Relaxed structures from a DFT study of the Cu vacancy on Al/Cu-terminated D513 Cu2Al3(10-10)

They can include metastable forms and reference structures, such as a clean host or a free molecule. Learned potentials proposed many of the starting structures, and made any amorphous part.

A slab (Al48Cu35), relaxed in r2SCAN with the first 30 atoms held:
83
Lattice="12.3051 0 0 0 9.9833 0 0 0 23" pbc="T T F"
Al 2.051 1.748 6.5
Al 6.153 1.748 6.5
Al 10.254 1.748 6.5
Cu 2.051 4.195 6.5
Cu 6.153 4.195 6.5
Cu 10.254 4.195 6.5
Al 2.051 6.74 6.5
Al 6.153 6.74 6.5
Al 10.254 6.74 6.5
Cu 2.051 9.186 6.5
Cu 6.153 9.186 6.5
Cu 10.254 9.186 6.5
Cu 0 0.797 7.684
Cu 4.102 0.797 7.684
Cu 8.203 0.797 7.684
Al 0 3.243 7.684
Al 4.102 3.243 7.684
Al 8.203 3.243 7.684
Cu 0 5.789 7.684
Cu 4.102 5.789 7.684
Cu 8.203 5.789 7.684
Al 0 8.235 7.684
Al 4.102 8.235 7.684
Al 8.203 8.235 7.684
Al 2.051 0 8.868
Al 6.153 0 8.868
Al 10.254 0 8.868
Al 2.051 4.992 8.868
Al 6.153 4.992 8.868
Al 10.254 4.992 8.868
Al 0.022 1.773 10.036
Al 4.096 1.775 10.038
Al 4.102 6.79 10.043
Al 8.21 6.771 10.044
Al 12.303 6.773 10.048
Al 8.179 1.766 10.057
Cu 4.096 4.246 10.086
Cu 8.201 4.235 10.122
Cu 12.304 4.234 10.094
Cu 8.219 9.234 10.098
Cu 12.296 9.247 10.149
Cu 4.106 9.27 10.198
Cu 2.101 0.717 11.216
Cu 10.263 0.768 11.24
Cu 2.024 5.753 11.245
Cu 6.194 5.762 11.225
Cu 6.079 0.747 11.3
Al 10.258 3.23 11.34
Cu 10.235 5.763 11.258
Al 6.156 8.22 11.335
Al 2.064 3.206 11.397
Al 6.12 3.234 11.365
Al 2.05 8.219 11.368
Al 10.271 8.232 11.377
Al 12.278 5.012 12.435
Al 4.12 5.144 12.393
Al 8.223 0.007 12.456
Al 0.019 0.163 12.522
Al 8.198 4.921 12.498
Al 4.025 0.474 12.924
Cu 1.899 1.786 13.52
Cu 6.183 9.252 13.634
Al 6.266 1.751 13.746
Al 10.236 1.758 13.735
Cu 2.027 4.343 13.684
Al 6.216 6.721 13.729
Cu 1.989 9.241 13.679
Cu 6.132 4.242 13.771
Cu 10.271 4.25 13.782
Al 10.216 6.742 13.755
Al 1.998 6.751 13.78
Cu 10.269 9.277 13.758
Al 3.975 3.026 14.178
Al 4.115 8.195 14.401
Cu 4.102 5.692 14.641
Cu 8.227 0.714 14.729
Al 0.095 3.2 14.674
Cu 8.208 5.705 14.739
Cu 12.269 5.687 14.709
Al 12.268 8.148 14.776
Al 8.188 8.23 14.816
Al 8.22 3.224 14.894
Al 0.194 0.663 15.128

A slab (Al48Cu35), relaxed in r2SCAN with the first 30 atoms held:
83
Lattice="12.3051 0 0 0 9.9833 0 0 0 23" pbc="T T F"
Al 2.051 1.748 6.5
Al 6.153 1.748 6.5
Al 10.254 1.748 6.5
Cu 2.051 4.195 6.5
Cu 6.153 4.195 6.5
Cu 10.254 4.195 6.5
Al 2.051 6.74 6.5
Al 6.153 6.74 6.5
Al 10.254 6.74 6.5
Cu 2.051 9.186 6.5
Cu 6.153 9.186 6.5
Cu 10.254 9.186 6.5
Cu 0 0.797 7.684
Cu 4.102 0.797 7.684
Cu 8.203 0.797 7.684
Al 0 3.243 7.684
Al 4.102 3.243 7.684
Al 8.203 3.243 7.684
Cu 0 5.789 7.684
Cu 4.102 5.789 7.684
Cu 8.203 5.789 7.684
Al 0 8.235 7.684
Al 4.102 8.235 7.684
Al 8.203 8.235 7.684
Al 2.051 0 8.868
Al 6.153 0 8.868
Al 10.254 0 8.868
Al 2.051 4.992 8.868
Al 6.153 4.992 8.868
Al 10.254 4.992 8.868
Al 0 1.776 10.047
Al 4.086 1.768 10.048
Al 8.219 1.768 10.048
Al 0 6.787 10.048
Al 4.104 6.765 10.044
Al 8.201 6.765 10.044
Cu 0 4.247 10.091
Cu 4.104 4.234 10.116
Cu 8.202 4.234 10.116
Cu 4.113 9.232 10.105
Cu 8.192 9.232 10.104
Cu 0 9.274 10.206
Cu 6.152 0.77 11.238
Cu 2.077 5.761 11.232
Cu 6.152 5.757 11.248
Cu 10.228 5.761 11.232
Cu 2.009 0.751 11.285
Cu 10.296 0.751 11.285
Al 2.037 3.237 11.36
Al 6.153 3.233 11.359
Al 10.268 3.237 11.361
Al 2.051 8.221 11.351
Al 6.153 8.222 11.366
Al 10.254 8.221 11.351
Al 0 5.108 12.409
Al 4.109 4.974 12.479
Al 8.196 4.974 12.479
Al 4.125 9.977 12.465
Al 8.18 9.977 12.465
Al 0 0.395 12.86
Al 2.178 1.748 13.739
Al 10.127 1.748 13.739
Al 6.152 1.758 13.742
Al 2.11 6.725 13.742
Al 10.195 6.725 13.743
Cu 2.093 9.239 13.668
Cu 10.212 9.239 13.669
Cu 2.071 4.26 13.753
Cu 6.152 4.273 13.767
Cu 10.233 4.26 13.753
Al 6.152 6.749 13.756
Cu 6.152 9.257 13.775
Al 0 3.111 14.355
Al 0 8.19 14.451
Cu 4.134 0.713 14.734
Cu 8.171 0.713 14.734
Cu 0 5.699 14.654
Cu 4.121 5.71 14.731
Cu 8.183 5.71 14.731
Al 4.1 8.218 14.822
Al 8.204 8.218 14.822
Al 4.136 3.228 14.868
Al 8.169 3.228 14.867

A slab (Al48Cu35), relaxed in r2SCAN with the first 30 atoms held:
83
Lattice="12.3051 0 0 0 9.9833 0 0 0 23" pbc="T T F"
Al 2.051 1.748 6.5
Al 6.153 1.748 6.5
Al 10.254 1.748 6.5
Cu 2.051 4.195 6.5
Cu 6.153 4.195 6.5
Cu 10.254 4.195 6.5
Al 2.051 6.74 6.5
Al 6.153 6.74 6.5
Al 10.254 6.74 6.5
Cu 2.051 9.186 6.5
Cu 6.153 9.186 6.5
Cu 10.254 9.186 6.5
Cu 0 0.797 7.684
Cu 4.102 0.797 7.684
Cu 8.203 0.797 7.684
Al 0 3.243 7.684
Al 4.102 3.243 7.684
Al 8.203 3.243 7.684
Cu 0 5.789 7.684
Cu 4.102 5.789 7.684
Cu 8.203 5.789 7.684
Al 0 8.235 7.684
Al 4.102 8.235 7.684
Al 8.203 8.235 7.684
Al 2.051 0 8.868
Al 6.153 0 8.868
Al 10.254 0 8.868
Al 2.051 4.992 8.868
Al 6.153 4.992 8.868
Al 10.254 4.992 8.868
Al 0.007 1.777 10.033
Al 8.231 1.764 10.048
Al -0.001 6.791 10.037
Al 4.117 6.76 10.046
Al 4.077 1.774 10.057
Cu 8.199 4.228 10.1
Cu 0.003 4.252 10.099
Al 8.198 6.754 10.051
Cu 4.122 9.233 10.095
Cu 8.194 9.224 10.102
Cu 4.087 4.231 10.158
Cu 0.005 9.281 10.225
Cu 6.163 0.759 11.246
Cu 2.079 5.766 11.218
Cu 10.234 5.751 11.216
Cu 2.04 0.749 11.282
Cu 10.3 0.734 11.265
Al 6.161 3.217 11.344
Cu 6.137 5.73 11.274
Al 2.068 8.229 11.31
Al 10.254 8.211 11.344
Al 10.289 3.225 11.375
Al 6.167 8.201 11.371
Al 1.978 3.239 11.456
Al 0.011 5.131 12.428
Al 8.212 0.008 12.46
Al 4.051 4.878 12.534
Al 8.218 4.955 12.465
Al 4.145 9.959 12.462
Al 0.039 0.409 12.862
Cu 0.101 2.925 13.59
Cu 10.242 9.244 13.648
Al 6.219 1.735 13.735
Cu 6.179 4.254 13.742
Cu 10.274 4.27 13.719
Al 2.14 6.742 13.657
Al 10.224 6.731 13.724
Cu 2.133 9.216 13.66
Al 2.214 1.701 13.815
Al 10.232 1.756 13.775
Al 6.172 6.722 13.778
Cu 6.179 9.232 13.766
Al 1.979 4.259 14.52
Al 0.027 8.219 14.469
Cu 4.205 0.666 14.745
Cu 8.247 0.706 14.728
Cu 8.23 5.701 14.722
Cu 0.006 5.768 14.658
Al 8.24 3.222 14.826
Cu 4.124 5.655 14.767
Al 4.125 8.18 14.837
Al 8.235 8.211 14.792
Al 4.312 3.15 15.018

A slab (Al48Cu35), relaxed in r2SCAN with the first 30 atoms held:
83
Lattice="12.3051 0 0 0 9.9833 0 0 0 23" pbc="T T F"
Al 2.051 1.748 6.5
Al 6.153 1.748 6.5
Al 10.254 1.748 6.5
Cu 2.051 4.195 6.5
Cu 6.153 4.195 6.5
Cu 10.254 4.195 6.5
Al 2.051 6.74 6.5
Al 6.153 6.74 6.5
Al 10.254 6.74 6.5
Cu 2.051 9.186 6.5
Cu 6.153 9.186 6.5
Cu 10.254 9.186 6.5
Cu 0 0.797 7.684
Cu 4.102 0.797 7.684
Cu 8.203 0.797 7.684
Al 0 3.243 7.684
Al 4.102 3.243 7.684
Al 8.203 3.243 7.684
Cu 0 5.789 7.684
Cu 4.102 5.789 7.684
Cu 8.203 5.789 7.684
Al 0 8.235 7.684
Al 4.102 8.235 7.684
Al 8.203 8.235 7.684
Al 2.051 0 8.868
Al 6.153 0 8.868
Al 10.254 0 8.868
Al 2.051 4.992 8.868
Al 6.153 4.992 8.868
Al 10.254 4.992 8.868
Al 4.124 6.78 10.036
Al 8.203 6.759 10.039
Al 12.282 6.78 10.036
Al 0.015 1.778 10.051
Al 4.086 1.778 10.052
Al 8.203 1.761 10.063
Cu 4.105 4.245 10.117
Cu 8.203 4.224 10.118
Cu 12.302 4.245 10.117
Cu 8.204 9.227 10.088
Cu 4.122 9.27 10.188
Cu 12.285 9.27 10.188
Cu 2.051 5.753 11.137
Cu 6.168 5.754 11.229
Cu 10.239 5.754 11.229
Al 2.051 8.249 11.239
Cu 2.051 0.76 11.301
Cu 6.107 0.75 11.284
Cu 10.299 0.751 11.284
Al 2.051 3.24 11.399
Al 6.139 3.231 11.386
Al 10.268 3.231 11.386
Al 6.166 8.213 11.364
Al 10.241 8.213 11.364
Al 8.203 9.974 12.449
Al 8.203 4.982 12.47
Al 4.106 5.09 12.463
Al 12.301 5.089 12.463
Al 4.116 0.219 12.769
Al 12.291 0.215 12.766
Al 2.051 6.708 13.403
Cu 2.051 9.2 13.593
Cu 6.186 9.219 13.709
Cu 10.22 9.219 13.71
Al 2.049 1.702 13.788
Al 6.185 1.725 13.778
Al 10.223 1.725 13.779
Cu 2.051 4.234 13.771
Cu 6.169 4.256 13.764
Cu 10.238 4.256 13.764
Al 6.124 6.717 13.768
Al 10.283 6.717 13.768
Al 4.111 3.198 14.578
Al 12.295 3.2 14.582
Cu 8.204 0.693 14.722
Cu 8.203 5.696 14.717
Cu 0.122 5.759 14.738
Cu 3.979 5.759 14.738
Al 0.018 8.248 14.711
Al 4.083 8.247 14.711
Al 8.204 3.205 14.83
Al 8.203 8.189 14.766
Cu 2.051 7.279 15.669

A slab (Al48Cu35), relaxed in r2SCAN with the first 30 atoms held:
83
Lattice="12.3051 0 0 0 9.9833 0 0 0 23" pbc="T T F"
Al 2.051 1.748 6.5
Al 6.153 1.748 6.5
Al 10.254 1.748 6.5
Cu 2.051 4.195 6.5
Cu 6.153 4.195 6.5
Cu 10.254 4.195 6.5
Al 2.051 6.74 6.5
Al 6.153 6.74 6.5
Al 10.254 6.74 6.5
Cu 2.051 9.186 6.5
Cu 6.153 9.186 6.5
Cu 10.254 9.186 6.5
Cu 0 0.797 7.684
Cu 4.102 0.797 7.684
Cu 8.203 0.797 7.684
Al 0 3.243 7.684
Al 4.102 3.243 7.684
Al 8.203 3.243 7.684
Cu 0 5.789 7.684
Cu 4.102 5.789 7.684
Cu 8.203 5.789 7.684
Al 0 8.235 7.684
Al 4.102 8.235 7.684
Al 8.203 8.235 7.684
Al 2.051 0 8.868
Al 6.153 0 8.868
Al 10.254 0 8.868
Al 2.051 4.992 8.868
Al 6.153 4.992 8.868
Al 10.254 4.992 8.868
Al 4.092 1.763 10.048
Al 8.222 1.761 10.036
Al 4.109 6.752 10.04
Al 8.21 6.75 10.046
Al 12.295 1.792 10.054
Cu 4.11 4.23 10.104
Cu 8.193 4.23 10.089
Al 0.001 6.784 10.061
Cu 4.125 9.225 10.094
Cu 8.185 9.221 10.097
Cu 12.299 4.289 10.198
Cu -0.001 9.279 10.204
Cu 2.035 0.742 11.242
Cu 6.158 0.767 11.23
Cu 2.037 5.739 11.247
Cu 10.275 0.748 11.265
Al 2.031 3.24 11.319
Al 6.168 3.224 11.328
Al 10.242 3.226 11.329
Cu 10.288 5.732 11.257
Cu 6.159 5.756 11.257
Al 2.074 8.218 11.28
Al 10.242 8.217 11.3
Al 6.153 8.218 11.373
Al 4.136 4.933 12.468
Al 8.199 4.949 12.457
Al 4.147 9.969 12.472
Al 8.176 9.952 12.46
Al 12.303 0.501 12.841
Al 0.004 5.361 12.842
Al 2.252 1.746 13.58
Al 2.244 6.748 13.639
Cu 2.108 9.238 13.609
Cu 10.203 9.241 13.632
Al 6.158 1.756 13.717
Al 10.117 1.754 13.711
Cu 10.221 4.235 13.678
Cu 2.114 4.278 13.663
Cu 6.18 4.283 13.744
Al 10.083 6.724 13.668
Al 6.168 6.765 13.769
Cu 6.162 9.263 13.795
Al 0.005 8.047 13.922
Al 0.017 3.084 14.386
Cu 8.175 0.713 14.728
Cu 4.144 5.724 14.73
Cu 8.181 5.7 14.735
Cu 4.111 0.74 14.765
Al 8.189 3.231 14.864
Al 4.266 3.254 14.937
Al 4.111 8.248 14.867
Al 8.208 8.23 14.877
Cu 2.054 2.829 15.698

A slab (Al48Cu35), relaxed in r2SCAN with the first 30 atoms held:
83
Lattice="12.3051 0 0 0 9.9833 0 0 0 23" pbc="T T F"
Al 2.051 1.748 6.5
Al 6.153 1.748 6.5
Al 10.254 1.748 6.5
Cu 2.051 4.195 6.5
Cu 6.153 4.195 6.5
Cu 10.254 4.195 6.5
Al 2.051 6.74 6.5
Al 6.153 6.74 6.5
Al 10.254 6.74 6.5
Cu 2.051 9.186 6.5
Cu 6.153 9.186 6.5
Cu 10.254 9.186 6.5
Cu 0 0.797 7.684
Cu 4.102 0.797 7.684
Cu 8.203 0.797 7.684
Al 0 3.243 7.684
Al 4.102 3.243 7.684
Al 8.203 3.243 7.684
Cu 0 5.789 7.684
Cu 4.102 5.789 7.684
Cu 8.203 5.789 7.684
Al 0 8.235 7.684
Al 4.102 8.235 7.684
Al 8.203 8.235 7.684
Al 2.051 0 8.868
Al 6.153 0 8.868
Al 10.254 0 8.868
Al 2.051 4.992 8.868
Al 6.153 4.992 8.868
Al 10.254 4.992 8.868
Al 0.004 1.776 10.042
Al 4.097 1.776 10.043
Al 8.204 1.776 10.048
Al 0.008 6.766 10.043
Al 4.094 6.766 10.043
Al 8.203 6.76 10.048
Cu 0.006 4.245 10.141
Cu 4.095 4.245 10.141
Cu 8.203 4.24 10.117
Cu 0.004 9.233 10.116
Cu 4.098 9.233 10.116
Cu 8.204 9.23 10.124
Cu 2.051 0.75 11.232
Cu 2.051 5.747 11.241
Cu 6.145 0.769 11.256
Cu 10.261 0.768 11.256
Cu 6.129 5.751 11.266
Cu 10.278 5.751 11.266
Al 2.051 3.236 11.441
Al 6.143 3.234 11.377
Al 10.264 3.233 11.377
Al 2.051 8.2 11.407
Al 6.154 8.226 11.359
Al 10.252 8.226 11.359
Al 8.204 0.032 12.479
Al 0.072 5.001 12.523
Al 4.03 5.001 12.523
Al 8.204 5.009 12.47
Al 0.007 9.963 12.476
Al 4.094 9.963 12.475
Al 2.05 1.731 13.698
Cu 6.141 4.271 13.742
Cu 10.265 4.27 13.742
Al 6.18 6.763 13.734
Al 10.227 6.762 13.734
Al 6.137 1.759 13.777
Al 10.269 1.759 13.777
Al 2.051 6.552 13.807
Cu 2.051 9.214 13.752
Cu 6.151 9.27 13.75
Cu 10.255 9.269 13.75
Cu 0.021 0.728 14.713
Cu 4.08 0.729 14.712
Cu 8.203 0.738 14.727
Al 0.086 3.249 14.743
Al 4.014 3.25 14.742
Cu 8.203 5.723 14.727
Al 8.204 3.229 14.788
Cu 4.194 5.722 14.76
Cu 12.213 5.722 14.76
Al 0.019 8.184 14.757
Al 4.082 8.185 14.757
Al 8.204 8.231 14.791

A slab (Al48Cu35), relaxed in r2SCAN with the first 30 atoms held:
83
Lattice="12.3051 0 0 0 9.9833 0 0 0 23" pbc="T T F"
Al 2.051 1.748 6.5
Al 6.153 1.748 6.5
Al 10.254 1.748 6.5
Cu 2.051 4.195 6.5
Cu 6.153 4.195 6.5
Cu 10.254 4.195 6.5
Al 2.051 6.74 6.5
Al 6.153 6.74 6.5
Al 10.254 6.74 6.5
Cu 2.051 9.186 6.5
Cu 6.153 9.186 6.5
Cu 10.254 9.186 6.5
Cu 0 0.797 7.684
Cu 4.102 0.797 7.684
Cu 8.203 0.797 7.684
Al 0 3.243 7.684
Al 4.102 3.243 7.684
Al 8.203 3.243 7.684
Cu 0 5.789 7.684
Cu 4.102 5.789 7.684
Cu 8.203 5.789 7.684
Al 0 8.235 7.684
Al 4.102 8.235 7.684
Al 8.203 8.235 7.684
Al 2.051 0 8.868
Al 6.153 0 8.868
Al 10.254 0 8.868
Al 2.051 4.992 8.868
Al 6.153 4.992 8.868
Al 10.254 4.992 8.868
Al 0.025 1.782 10.042
Al -0.001 6.784 10.027
Al 4.11 6.762 10.028
Al 4.049 1.775 10.06
Al 8.223 1.761 10.058
Cu 0.013 4.246 10.12
Cu 4.09 4.231 10.132
Cu 8.198 4.226 10.107
Al 8.199 6.758 10.054
Cu 4.121 9.236 10.097
Cu 8.191 9.226 10.104
Cu 12.3 9.271 10.199
Cu 2.075 5.742 11.165
Cu 10.23 5.75 11.226
Cu 1.995 0.718 11.252
Cu 10.35 0.743 11.314
Cu 6.135 0.751 11.267
Cu 6.154 5.739 11.254
Al 2.052 8.203 11.324
Al 6.139 3.215 11.366
Al 10.274 3.229 11.353
Al 6.151 8.202 11.381
Al 10.258 8.21 11.353
Al 2.007 3.242 11.628
Al 0.021 5.182 12.421
Al 4.074 0.03 12.466
Al 8.207 0.011 12.459
Al 4.064 5.031 12.477
Al 8.206 4.956 12.477
Al 0.091 0.434 12.98
Cu 2.17 1.716 13.58
Al 2.106 6.618 13.606
Cu 6.13 4.246 13.73
Cu 10.29 4.243 13.724
Al 10.221 6.716 13.748
Cu 2.111 9.154 13.659
Cu 6.152 9.245 13.743
Cu 10.253 9.241 13.661
Al 6.157 1.736 13.807
Al 10.206 1.76 13.763
Al 6.157 6.725 13.786
Al 0.262 3.135 14.196
Al 3.938 3.154 14.538
Al 0.047 8.127 14.489
Cu 4.093 0.646 14.722
Cu 8.216 0.711 14.728
Cu 8.205 5.701 14.732
Cu 12.299 5.655 14.726
Al 8.202 3.225 14.821
Cu 4.119 5.657 14.774
Al 4.074 8.146 14.78
Al 8.219 8.221 14.777
Al 2.028 4.713 15.601

A slab (Al48Cu35), relaxed in r2SCAN with the first 30 atoms held:
83
Lattice="12.3051 0 0 0 9.9833 0 0 0 23" pbc="T T F"
Al 2.051 1.748 6.5
Al 6.153 1.748 6.5
Al 10.254 1.748 6.5
Cu 2.051 4.195 6.5
Cu 6.153 4.195 6.5
Cu 10.254 4.195 6.5
Al 2.051 6.74 6.5
Al 6.153 6.74 6.5
Al 10.254 6.74 6.5
Cu 2.051 9.186 6.5
Cu 6.153 9.186 6.5
Cu 10.254 9.186 6.5
Cu 0 0.797 7.684
Cu 4.102 0.797 7.684
Cu 8.203 0.797 7.684
Al 0 3.243 7.684
Al 4.102 3.243 7.684
Al 8.203 3.243 7.684
Cu 0 5.789 7.684
Cu 4.102 5.789 7.684
Cu 8.203 5.789 7.684
Al 0 8.235 7.684
Al 4.102 8.235 7.684
Al 8.203 8.235 7.684
Al 2.051 0 8.868
Al 6.153 0 8.868
Al 10.254 0 8.868
Al 2.051 4.992 8.868
Al 6.153 4.992 8.868
Al 10.254 4.992 8.868
Al 0.026 1.786 10.035
Al 4.077 1.784 10.038
Al 0.006 6.777 10.034
Al 4.096 6.774 10.034
Al 8.203 6.764 10.048
Al 8.203 1.771 10.063
Cu 0.016 4.243 10.131
Cu 4.089 4.246 10.129
Cu 8.2 4.237 10.126
Cu 4.102 9.239 10.122
Cu 8.201 9.229 10.114
Cu 0.001 9.25 10.168
Cu 2.05 0.737 11.166
Cu 2.047 5.743 11.234
Cu 6.162 5.753 11.25
Cu 6.125 0.758 11.269
Cu 10.284 0.758 11.261
Cu 10.253 5.754 11.26
Al 6.119 3.222 11.399
Al 10.278 3.224 11.371
Al 2.046 8.202 11.428
Al 6.148 8.224 11.361
Al 10.259 8.227 11.361
Al 2.063 3.221 11.648
Al 8.206 0.039 12.469
Al 4.04 0.055 12.483
Al 8.204 4.958 12.491
Al 0.028 5.114 12.457
Al 4.081 5.129 12.459
Al 0.059 0.105 12.555
Cu 2.022 1.637 13.545
Al 6.202 6.74 13.742
Al 10.21 6.743 13.747
Cu 6.147 9.263 13.724
Cu 10.269 9.265 13.721
Al 6.114 1.746 13.831
Al 10.302 1.744 13.783
Cu 6.112 4.239 13.757
Cu 10.312 4.231 13.752
Al 2.051 6.53 13.831
Cu 2.05 9.157 13.781
Al 3.741 3.183 14.349
Al 0.381 3.234 14.435
Cu 4.035 0.685 14.722
Cu 8.214 0.729 14.72
Cu 4.188 5.673 14.733
Cu 8.209 5.703 14.743
Cu 12.218 5.668 14.745
Al 0.002 8.117 14.739
Al 4.102 8.147 14.696
Al 8.214 3.214 14.79
Al 8.205 8.23 14.793
Al 0.253 0.666 15.156

A slab (Al48Cu35), relaxed in r2SCAN with the first 30 atoms held:
83
Lattice="12.3051 0 0 0 9.9833 0 0 0 23" pbc="T T F"
Al 2.051 1.748 6.5
Al 6.153 1.748 6.5
Al 10.254 1.748 6.5
Cu 2.051 4.195 6.5
Cu 6.153 4.195 6.5
Cu 10.254 4.195 6.5
Al 2.051 6.74 6.5
Al 6.153 6.74 6.5
Al 10.254 6.74 6.5
Cu 2.051 9.186 6.5
Cu 6.153 9.186 6.5
Cu 10.254 9.186 6.5
Cu 0 0.797 7.684
Cu 4.102 0.797 7.684
Cu 8.203 0.797 7.684
Al 0 3.243 7.684
Al 4.102 3.243 7.684
Al 8.203 3.243 7.684
Cu 0 5.789 7.684
Cu 4.102 5.789 7.684
Cu 8.203 5.789 7.684
Al 0 8.235 7.684
Al 4.102 8.235 7.684
Al 8.203 8.235 7.684
Al 2.051 0 8.868
Al 6.153 0 8.868
Al 10.254 0 8.868
Al 2.051 4.992 8.868
Al 6.153 4.992 8.868
Al 10.254 4.992 8.868
Al 0.013 1.786 10.037
Al 4.103 1.782 10.036
Al -0.001 6.777 10.04
Al 4.101 6.771 10.043
Al 8.188 6.766 10.047
Al 8.221 1.769 10.059
Cu 0.009 4.243 10.124
Cu 4.089 4.244 10.149
Cu 8.202 4.236 10.113
Cu 4.113 9.239 10.114
Cu 8.191 9.228 10.104
Cu 0.003 9.254 10.167
Cu 2.062 0.753 11.2
Cu 2.031 5.758 11.245
Cu 10.244 5.758 11.234
Cu 6.154 0.758 11.263
Cu 10.298 0.759 11.27
Cu 6.134 5.748 11.264
Al 10.259 8.228 11.345
Al 6.148 3.222 11.384
Al 10.255 3.223 11.404
Al 2.059 8.234 11.353
Al 6.15 8.211 11.389
Al 2.053 3.218 11.487
Al 8.218 0.028 12.461
Al 4.089 0.08 12.481
Al 4.064 5.011 12.497
Al 8.191 5.016 12.465
Al 12.289 4.978 12.472
Al 0.069 0.14 12.568
Cu 2.218 1.771 13.56
Cu 10.254 4.312 13.698
Al 2.061 6.755 13.706
Al 10.261 6.776 13.744
Cu 6.163 9.227 13.74
Cu 2.102 9.255 13.728
Cu 10.261 9.281 13.665
Al 6.232 1.715 13.79
Cu 6.159 4.243 13.754
Al 6.154 6.714 13.809
Al 10.471 1.802 13.857
Al 1.801 4.105 14.277
Cu 8.324 0.735 14.704
Al 4.143 3.1 14.725
Al 8.294 3.22 14.746
Cu 8.243 5.717 14.722
Cu 0.001 5.803 14.663
Cu 4.157 0.642 14.751
Cu 4.047 5.628 14.75
Al 4.109 8.158 14.783
Al 8.225 8.224 14.75
Al 0.01 8.262 14.787
Al 0.423 0.839 15.109

A slab (Al48Cu35), relaxed in r2SCAN with the first 30 atoms held:
83
Lattice="12.3051 0 0 0 9.9833 0 0 0 23" pbc="T T F"
Al 2.051 1.748 6.5
Al 6.153 1.748 6.5
Al 10.254 1.748 6.5
Cu 2.051 4.195 6.5
Cu 6.153 4.195 6.5
Cu 10.254 4.195 6.5
Al 2.051 6.74 6.5
Al 6.153 6.74 6.5
Al 10.254 6.74 6.5
Cu 2.051 9.186 6.5
Cu 6.153 9.186 6.5
Cu 10.254 9.186 6.5
Cu 0 0.797 7.684
Cu 4.102 0.797 7.684
Cu 8.203 0.797 7.684
Al 0 3.243 7.684
Al 4.102 3.243 7.684
Al 8.203 3.243 7.684
Cu 0 5.789 7.684
Cu 4.102 5.789 7.684
Cu 8.203 5.789 7.684
Al 0 8.235 7.684
Al 4.102 8.235 7.684
Al 8.203 8.235 7.684
Al 2.051 0 8.868
Al 6.153 0 8.868
Al 10.254 0 8.868
Al 2.051 4.992 8.868
Al 6.153 4.992 8.868
Al 10.254 4.992 8.868
Al 4.107 6.761 10.026
Al 12.3 6.762 10.026
Al 0.057 1.79 10.075
Al 4.045 1.79 10.075
Al 8.203 1.771 10.058
Cu 0.005 4.248 10.128
Cu 4.096 4.248 10.129
Cu 8.204 4.234 10.116
Al 8.203 6.753 10.05
Cu 4.116 9.235 10.09
Cu 8.204 9.22 10.12
Cu 12.291 9.236 10.09
Cu 2.051 0.726 11.249
Cu 2.051 5.728 11.164
Cu 6.127 0.758 11.273
Cu 10.279 0.758 11.273
Cu 6.142 5.738 11.258
Cu 10.265 5.738 11.257
Al 2.051 8.207 11.306
Al 6.136 3.22 11.391
Al 10.271 3.22 11.391
Al 6.152 8.21 11.379
Al 10.255 8.21 11.379
Al 2.051 3.171 11.854
Al 0.019 0.008 12.466
Al 4.083 0.007 12.467
Al 8.204 0.027 12.463
Al 0.063 5.024 12.485
Al 4.038 5.024 12.486
Al 8.203 5.001 12.471
Al 2.051 6.638 13.57
Cu 6.108 4.26 13.726
Cu 10.299 4.26 13.727
Cu 2.051 9.21 13.652
Cu 6.15 9.256 13.73
Cu 10.257 9.256 13.73
Al 6.138 6.735 13.789
Al 10.268 6.735 13.789
Al 6.022 1.757 13.856
Al 10.384 1.757 13.856
Al 0.508 3.159 14.407
Al 3.592 3.158 14.407
Cu 0.199 0.703 14.699
Cu 3.902 0.703 14.7
Cu 8.203 0.735 14.702
Al 8.203 3.206 14.691
Cu 8.203 5.708 14.726
Al 0.078 8.161 14.717
Al 4.023 8.161 14.718
Al 8.203 8.218 14.745
Cu -0.001 5.695 14.773
Cu 4.103 5.695 14.773
Al 2.051 4.961 15.77
